Relaxed crystal structures

Nd2MgPtO6 (P21/c), relaxed in r2SCAN:
{"group": "P2_1/c", "cell": {"a": 5.471, "b": 5.693, "c": 9.537, "beta": 124.85}, "sites": [["Nd", "4e", 0.2649, 0.0596, 0.7496], ["Mg", "2a", 0, 0, 0], ["Pt", "2d", 0.5, 0, 0.5], ["O", "4e", 0.1576, 0.0272, 0.2517], ["O", "4e", 0.2522, 0.7019, 0.0491], ["O", "4e", 0.3524, 0.2062, 0.0498]]}

NdBO3 (Pnma), relaxed in r2SCAN:
{"group": "Pmcn", "cell": {"a": 5.048, "b": 8.1, "c": 5.746}, "sites": [["Nd", "4c", 0.25, 0.4152, 0.7578], ["B", "4c", 0.25, 0.7623, 0.9168], ["O", "4c", 0.25, 0.9305, 0.901], ["O", "8d", 0.4843, 0.6765, 0.9124]]}

NdNbO4 (C2/c), relaxed in r2SCAN:
{"group": "I2/a", "cell": {"a": 5.458, "b": 11.364, "c": 5.198, "beta": 93.5}, "sites": [["Nd", "4e", 0.25, 0.1216, 0], ["Nb", "4e", 0.25, 0.6419, 0], ["O", "8f", 0.0079, 0.7165, 0.193], ["O", "8f", 0.9026, 0.4572, 0.2428]]}

Nd4TaNb3O16 (P2), relaxed in r2SCAN:
{"group": "P2", "cell": {"a": 5.479, "b": 11.345, "c": 5.174, "beta": 94.17}, "sites": [["Nd", "1a", 0, 0.1205, 0], ["Nd", "1c", 0.5, 0.8784, 0], ["Nd", "1d", 0.5, 0.6196, 0.5], ["Nd", "1b", 0, 0.379, 0.5], ["Ta", "1a", 0, 0.6461, 0], ["Nb", "1c", 0.5, 0.3549, 0], ["Nb", "1d", 0.5, 0.1435, 0.5], ["Nb", "1b", 0, 0.8547, 0.5], ["O", "2e", 0.7575, 0.7167, 0.2008], ["O", "2e", 0.7407, 0.2821, 0.8022], ["O", "2e", 0.2591, 0.216, 0.6976], ["O", "2e", 0.2366, 0.7815, 0.2964], ["O", "2e", 0.6509, 0.4557, 0.2432], ["O", "2e", 0.8489, 0.543, 0.7595], ["O", "2e", 0.1521, 0.956, 0.7411], ["O", "2e", 0.3483, 0.0422, 0.2577]]}

NdGd(BO3)2 (P21/m), relaxed in r2SCAN:
{"group": "P2_1/m", "cell": {"a": 5.68, "b": 5.026, "c": 7.996, "beta": 89.9}, "sites": [["Nd", "2e", 0.7582, 0.25, 0.4131], ["Gd", "2e", 0.2597, 0.25, 0.0837], ["B", "2e", 0.9163, 0.25, 0.7675], ["B", "2e", 0.42, 0.25, 0.7403], ["O", "2e", 0.9075, 0.25, 0.9376], ["O", "2e", 0.3981, 0.25, 0.5705], ["O", "4f", 0.9087, 0.4854, 0.6805], ["O", "4f", 0.4176, 0.4847, 0.8275]]}

Nd3Y(BO3)4 (Pm), relaxed in r2SCAN:
{"group": "Pm", "cell": {"a": 5.699, "b": 5.028, "c": 8.013, "beta": 89.98}, "sites": [["Nd", "1a", 0.758, 0, 0.414], ["Nd", "1b", 0.2417, 0.5, 0.5867], ["Y", "1a", 0.2608, 0, 0.0851], ["Nd", "1b", 0.7421, 0.5, 0.9177], ["B", "1a", 0.9209, 0, 0.7667], ["B", "1b", 0.0875, 0.5, 0.2336], ["B", "1a", 0.4151, 0, 0.7417], ["B", "1b", 0.5755, 0.5, 0.2624], ["O", "1a", 0.9156, 0, 0.9372], ["O", "1b", 0.1038, 0.5, 0.0647], ["O", "1a", 0.3996, 0, 0.5719], ["O", "1b", 0.6017, 0.5, 0.4316], ["O", "2c", 0.9108, 0.2342, 0.6792], ["O", "2c", 0.0912, 0.2637, 0.3196], ["O", "2c", 0.4098, 0.2333, 0.8295], ["O", "2c", 0.5758, 0.2639, 0.1762]]}

Nd3Dy(BO3)4 (Pm), relaxed in r2SCAN:
{"group": "Pm", "cell": {"a": 5.697, "b": 5.025, "c": 8.004, "beta": 89.96}, "sites": [["Nd", "1a", 0.758, 0, 0.414], ["Nd", "1b", 0.2415, 0.5, 0.5869], ["Dy", "1a", 0.2607, 0, 0.0854], ["Nd", "1b", 0.7419, 0.5, 0.918], ["B", "1a", 0.9207, 0, 0.767], ["B", "1b", 0.0881, 0.5, 0.233], ["B", "1a", 0.4146, 0, 0.7422], ["B", "1b", 0.5752, 0.5, 0.2626], ["O", "1a", 0.9155, 0, 0.9377], ["O", "1b", 0.1046, 0.5, 0.064], ["O", "1a", 0.3994, 0, 0.5721], ["O", "1b", 0.602, 0.5, 0.4319], ["O", "2c", 0.9106, 0.2342, 0.6794], ["O", "2c", 0.0915, 0.2633, 0.3189], ["O", "2c", 0.4091, 0.2333, 0.8301], ["O", "2c", 0.5751, 0.2637, 0.1763]]}

Nd3Gd(BO3)4 (Pm), relaxed in r2SCAN:
{"group": "Pm", "cell": {"a": 5.715, "b": 5.035, "c": 8.048, "beta": 89.99}, "sites": [["Nd", "1a", 0.758, 0, 0.4145], ["Nd", "1b", 0.2421, 0.5, 0.586], ["Gd", "1a", 0.2597, 0, 0.0851], ["Nd", "1b", 0.7424, 0.5, 0.917], ["B", "1a", 0.9195, 0, 0.765], ["B", "1b", 0.0863, 0.5, 0.2352], ["B", "1a", 0.4159, 0, 0.7403], ["B", "1b", 0.5788, 0.5, 0.2625], ["O", "1a", 0.9101, 0, 0.9347], ["O", "1b", 0.1025, 0.5, 0.0666], ["O", "1a", 0.4002, 0, 0.5711], ["O", "1b", 0.6009, 0.5, 0.4313], ["O", "2c", 0.9116, 0.2342, 0.6783], ["O", "2c", 0.0901, 0.2645, 0.3211], ["O", "2c", 0.411, 0.2338, 0.8272], ["O", "2c", 0.5807, 0.2646, 0.1764]]}

Nd3Gd(BO3)4 (P1), relaxed in r2SCAN:
{"group": "P1", "cell": {"a": 6.297, "b": 6.535, "c": 6.546, "alpha": 93.37, "beta": 106.86, "gamma": 107.56}, "sites": [["Gd", "1a", 0, 0, 0], ["Nd", "1a", -0.1195, 0.6252, 0.4389], ["Nd", "1a", 0.4983, 0.0811, 0.5602], ["Nd", "1a", 0.3853, 0.5424, -0.1207], ["B", "1a", 0.4589, 0.0523, 0.0017], ["B", "1a", 0.4208, 0.5725, 0.4376], ["B", "1a", -0.0461, 0.5367, -0.0478], ["B", "1a", -0.0689, 0.0871, 0.4902], ["O", "1a", 0.5954, 0.947, 0.94], ["O", "1a", 0.3474, 0.1617, 0.8518], ["O", "1a", 0.3982, 1.0395, 0.1846], ["O", "1a", 0.8199, 0.609, 0.0537], ["O", "1a", -0.0037, 0.3452, -0.0383], ["O", "1a", 0.0652, 0.6842, 0.8387], ["O", "1a", 0.5311, 0.4588, 0.5826], ["O", "1a", 0.4753, 0.5901, 0.2526], ["O", "1a", 0.2933, 0.682, 0.5082], ["O", "1a", 0.8864, 0.2765, 0.4822], ["O", "1a", 0.8251, 0.9434, 0.6107], ["O", "1a", 0.0577, 1.0152, 0.3795]]}
